Relaxed structures: Cmcm CsCuO(100) on R3m InGaZnO4(11-20)

2 cells of CsCuO(100) on 2 of InGaZnO4(11-20), with [001] along [2-201]; the film is strained by +2.5% and −4.5% in the plane and +0.5% along its normal. The learned potential PET-MAD placed the film on the substrate, for up to three pairs of terminations. DFT then relaxed up to 6 Å on each side of the interface, with the rest of the substrate held and the rest of the film rigid, and the same atoms of each slab alone.

The interface (32 Cs, 32 Cu, 22 Ga, 22 In, 120 O and 22 Zn atoms), relaxed in r2SCAN+rVV10:
250
Lattice="-3.822 8.5737 0 -11.4659 0 0 0 0 53.76" pbc="T T F"
O -13.31 4.18 6.754
O -7.577 4.18 6.754
O -13.363 7.833 6.784
O -7.63 7.833 6.784
O -11.153 2.14 6.864
O -5.42 2.14 6.864
O -9.683 5.733 6.897
O -3.95 5.733 6.897
In -9.531 3.436 7.012
In -3.798 3.436 7.012
Ga -13.57 6.018 7.025
Ga -7.837 6.018 7.025
Zn -11.1 0.28 7.123
Zn -5.367 0.28 7.123
O -8.553 2 8.425
O -2.82 2 8.425
In -12.398 3.05 8.425
In -6.665 3.05 8.425
O -10.439 8.067 8.393
O -4.706 8.067 8.393
Zn -12.371 8.566 8.406
Zn -6.638 8.566 8.406
Ga -10.542 6.088 8.506
Ga -4.809 6.088 8.506
O -12.428 6.097 8.569
O -6.695 6.097 8.569
O -10.586 4.138 8.738
O -4.853 4.138 8.738
O -7.678 4.095 10.148
O -1.945 4.095 10.148
O -13.33 8.072 10.118
O -7.597 8.072 10.118
O -11.488 1.94 10.155
O -5.755 1.94 10.155
In -9.554 2.963 10.181
In -3.821 2.963 10.181
Ga -13.383 6.053 10.186
Ga -7.65 6.053 10.186
O -9.55 6.177 10.163
O -3.817 6.177 10.163
Zn -15.267 8.552 10.175
Zn -9.534 8.552 10.175
Zn -8.599 0.006 11.811
Zn -2.866 0.006 11.811
O -8.599 1.974 11.811
O -2.866 1.974 11.811
In -12.421 3.033 11.811
In -6.688 3.033 11.811
O -10.51 4.107 11.811
O -4.777 4.107 11.811
O -12.421 6.074 11.811
Ga -10.51 6.055 11.811
O -6.688 6.074 11.811
Ga -4.777 6.055 11.811
O -10.51 8.024 11.811
O -4.777 8.024 11.811
Zn -11.466 0.006 13.466
Zn -5.733 0.006 13.466
O -11.466 1.974 13.466
O -5.733 1.974 13.466
In -9.555 3.033 13.466
In -3.822 3.033 13.466
O -7.644 4.107 13.466
O -1.911 4.107 13.466
Ga -13.377 6.055 13.466
O -9.555 6.074 13.466
Ga -7.644 6.055 13.466
O -3.822 6.074 13.466
O -13.377 8.024 13.466
O -7.644 8.024 13.466
Zn -8.599 0.006 15.121
Zn -2.866 0.006 15.121
O -8.599 1.974 15.121
O -2.866 1.974 15.121
In -12.421 3.033 15.121
In -6.688 3.033 15.121
O -10.51 4.107 15.121
O -4.777 4.107 15.121
O -12.421 6.074 15.121
Ga -10.51 6.055 15.121
O -6.688 6.074 15.121
Ga -4.777 6.055 15.121
O -10.51 8.024 15.121
O -4.777 8.024 15.121
Zn -11.466 0.006 16.776
Zn -5.733 0.006 16.776
O -11.466 1.974 16.776
O -5.733 1.974 16.776
In -9.555 3.033 16.776
In -3.822 3.033 16.776
O -7.644 4.107 16.776
O -1.911 4.107 16.776
Ga -13.377 6.055 16.776
O -9.555 6.074 16.776
Ga -7.644 6.055 16.776
O -3.822 6.074 16.776
O -13.377 8.024 16.776
O -7.644 8.024 16.776
Zn -8.599 0.006 18.431
Zn -2.866 0.006 18.431
O -8.599 1.974 18.431
O -2.866 1.974 18.431
In -12.421 3.033 18.431
In -6.688 3.033 18.431
O -10.51 4.107 18.431
O -4.777 4.107 18.431
O -12.421 6.074 18.431
Ga -10.51 6.055 18.431
O -6.688 6.074 18.431
Ga -4.777 6.055 18.431
O -10.51 8.024 18.431
O -4.777 8.024 18.431
Zn -11.442 0.067 20.027
Zn -5.712 0.089 19.993
Ga -7.667 6.033 20.03
O -11.429 2.025 20.096
O -5.718 2.037 20.126
In -9.532 3.068 20.1
In -3.818 3.08 20.09
O -7.637 4.079 20.102
O -1.904 4.103 20.066
O -9.572 6.016 20.093
O -3.821 6.009 20.085
Ga -13.381 6.06 20.088
O -13.387 8.037 20.067
O -7.669 8.015 20.072
O -6.656 6.021 21.614
O -4.761 8.043 21.62
O -10.5 8.095 21.611
O -2.84 1.938 21.699
In -12.41 3.104 21.742
O -12.419 6.095 21.715
Zn -12.408 8.563 21.717
Zn -6.615 8.555 21.68
O -8.531 1.985 21.79
O -10.467 4.095 21.848
Ga -10.554 6.085 21.751
Ga -4.744 6.068 21.776
In -6.652 3.076 21.859
O -4.748 4.103 21.853
Zn -5.409 0.017 22.962
Ga -7.833 6.032 23.087
O -2.003 4.209 23.248
Zn -15.136 8.456 23.217
O -11.517 1.847 23.299
O -5.579 1.887 23.434
In -9.549 2.9 23.395
In -3.718 2.928 23.358
O -9.645 6.319 23.36
O -3.917 6.333 23.425
O -7.475 7.863 23.38
O -13.243 8.032 23.39
O -7.691 4.231 23.483
Ga -13.485 6.124 23.458
Cu -1.3 2.206 24.666
O -9.505 2.446 25.373
O -3.007 2.644 25.435
O -13.057 6.026 25.392
Cs -7.535 0.283 25.518
Cu -2.299 4.348 25.622
Cs -5.929 3.979 25.84
Cu -10.747 1.17 25.869
Cs -10.21 5.103 26.018
Cu -14.307 7.179 26.112
Cs -6.707 8.294 26.058
O -3.93 8.425 26.82
Cs -3.076 2.522 28.728
Cu -5.642 0.094 28.826
O -7.393 0.574 28.789
Cs -10.093 1.929 28.847
Cu -6.629 2.217 28.849
O -5.848 3.852 28.873
Cu -7.591 4.376 28.909
O -9.325 4.919 28.902
Cs -12.172 6.393 28.894
Cu -8.508 6.538 28.895
O -7.719 8.173 28.892
Cs -4.942 6.741 28.959
Cs -7.876 0.45 31.849
O -10.594 1.775 31.85
Cu -12.334 2.272 31.85
Cs -9.787 4.737 31.849
O -12.505 6.061 31.85
Cu -14.245 6.559 31.85
Cu -11.383 0.125 31.852
O -2.61 2.762 31.851
Cs -5.323 4.079 31.851
Cu -13.293 4.412 31.852
O -4.521 7.049 31.851
Cs -7.234 8.366 31.851
Cu -5.645 0.128 34.868
O -7.388 0.619 34.87
Cs -10.101 1.936 34.87
Cu -6.605 2.269 34.87
Cs -3.098 2.594 34.867
O -5.816 3.918 34.868
Cu -7.556 4.415 34.868
O -9.299 4.906 34.87
Cs -12.011 6.223 34.87
Cu -8.516 6.556 34.87
Cs -5.009 6.881 34.867
O -7.727 8.205 34.868
Cu -11.383 0.125 37.889
Cs -7.876 0.45 37.886
O -10.594 1.775 37.887
Cu -12.334 2.272 37.887
O -2.61 2.762 37.889
Cs -5.323 4.079 37.888
Cu -13.293 4.412 37.889
Cs -9.787 4.737 37.886
O -12.505 6.061 37.887
Cu -14.245 6.559 37.887
O -4.521 7.049 37.889
Cs -7.234 8.366 37.888
Cu -5.645 0.128 40.906
O -7.388 0.619 40.907
Cs -10.101 1.936 40.907
Cu -6.605 2.269 40.908
Cs -3.098 2.594 40.905
O -5.816 3.918 40.905
Cu -7.556 4.415 40.906
O -9.299 4.906 40.907
Cs -12.011 6.223 40.907
Cu -8.516 6.556 40.908
Cs -5.009 6.881 40.905
O -7.727 8.205 40.905
Cs -7.88 0.413 43.875
Cs -5.321 4.125 43.872
Cs -9.791 4.699 43.875
Cs -7.232 8.412 43.872
Cu -11.383 0.126 44.022
O -10.591 1.763 44.025
Cu -12.336 2.271 44.013
O -2.617 2.774 44.017
Cu -13.294 4.412 44.022
O -12.502 6.05 44.025
Cu -14.247 6.558 44.013
O -4.528 7.061 44.017
Cu -5.65 0.138 46.81
O -7.4 0.639 46.81
Cu -6.61 2.278 46.809
O -5.816 3.915 46.807
Cu -7.561 4.425 46.81
O -9.311 4.926 46.81
Cu -8.521 6.564 46.809
O -7.727 8.202 46.807
Cs -9.961 2.055 46.987
Cs -3.244 2.487 46.98
Cs -11.873 6.341 46.987
Cs -5.155 6.774 46.98

The strained slab of Cmcm CsCuO(100) alone (32 Cs, 32 Cu and 32 O atoms), relaxed in r2SCAN+rVV10:
96
Lattice="-3.822 8.5737 0 -11.4659 0 0 0 0 34.56" pbc="T T F"
Cs -7.994 0.339 6.7
Cs -5.153 4.199 6.702
Cs -9.904 4.626 6.705
Cs -7.064 8.486 6.702
Cu -11.353 0.131 6.874
O -10.56 1.77 6.871
Cu -12.309 2.273 6.868
O -2.591 2.779 6.869
Cu -13.263 4.418 6.868
O -12.471 6.057 6.865
Cu -14.22 6.561 6.867
O -4.502 7.066 6.871
Cu -5.614 0.109 9.648
O -7.355 0.618 9.647
Cu -6.568 2.253 9.642
O -5.782 3.888 9.648
Cu -8.479 6.54 9.646
O -7.693 8.176 9.649
Cu -7.525 4.396 9.651
O -9.266 4.905 9.653
Cs -10.089 1.97 9.781
Cs -3.045 2.532 9.78
Cs -12.002 6.256 9.779
Cs -4.958 6.82 9.782
Cs -7.842 0.434 12.748
O -10.56 1.758 12.749
Cu -12.3 2.255 12.749
Cs -9.753 4.721 12.748
O -12.471 6.045 12.749
Cu -14.211 6.542 12.749
Cu -11.349 0.109 12.751
O -2.576 2.746 12.751
Cs -5.289 4.063 12.75
Cu -13.26 4.396 12.751
O -4.487 7.032 12.751
Cs -7.2 8.35 12.75
Cu -5.611 0.112 15.768
O -7.354 0.602 15.769
Cs -10.067 1.919 15.769
Cu -6.571 2.252 15.77
Cs -3.064 2.577 15.767
O -5.782 3.902 15.768
Cu -7.522 4.399 15.768
O -9.265 4.889 15.769
Cs -11.978 6.206 15.769
Cu -8.482 6.539 15.77
Cs -4.975 6.864 15.767
O -7.694 8.188 15.768
Cu -11.349 0.109 18.788
Cs -7.842 0.434 18.785
O -10.56 1.758 18.786
Cu -12.3 2.255 18.787
O -2.576 2.746 18.788
Cs -5.289 4.063 18.788
Cu -13.26 4.396 18.788
Cs -9.753 4.721 18.785
O -12.471 6.045 18.786
Cu -14.211 6.542 18.787
O -4.487 7.032 18.788
Cs -7.2 8.35 18.788
Cu -5.611 0.112 21.805
O -7.354 0.602 21.807
Cs -10.067 1.919 21.806
Cu -6.571 2.252 21.807
Cs -3.064 2.577 21.804
O -5.782 3.902 21.805
Cu -7.522 4.399 21.805
O -9.265 4.889 21.807
Cs -11.978 6.206 21.806
Cu -8.482 6.539 21.807
Cs -4.975 6.864 21.804
O -7.694 8.188 21.805
Cs -7.846 0.396 24.774
Cs -5.287 4.108 24.771
Cs -9.757 4.683 24.774
Cs -7.198 8.395 24.771
Cu -11.349 0.109 24.921
O -10.557 1.747 24.924
Cu -12.302 2.255 24.913
O -2.583 2.758 24.916
Cu -13.26 4.396 24.921
O -12.468 6.034 24.924
Cu -14.213 6.541 24.913
O -4.494 7.045 24.916
Cu -5.616 0.121 27.709
O -7.366 0.622 27.709
Cu -6.576 2.261 27.709
O -5.782 3.899 27.706
Cu -7.527 4.408 27.709
O -9.277 4.909 27.709
Cu -8.487 6.548 27.709
O -7.693 8.186 27.706
Cs -9.928 2.038 27.886
Cs -3.21 2.471 27.88
Cs -11.839 6.325 27.886
Cs -5.121 6.757 27.88
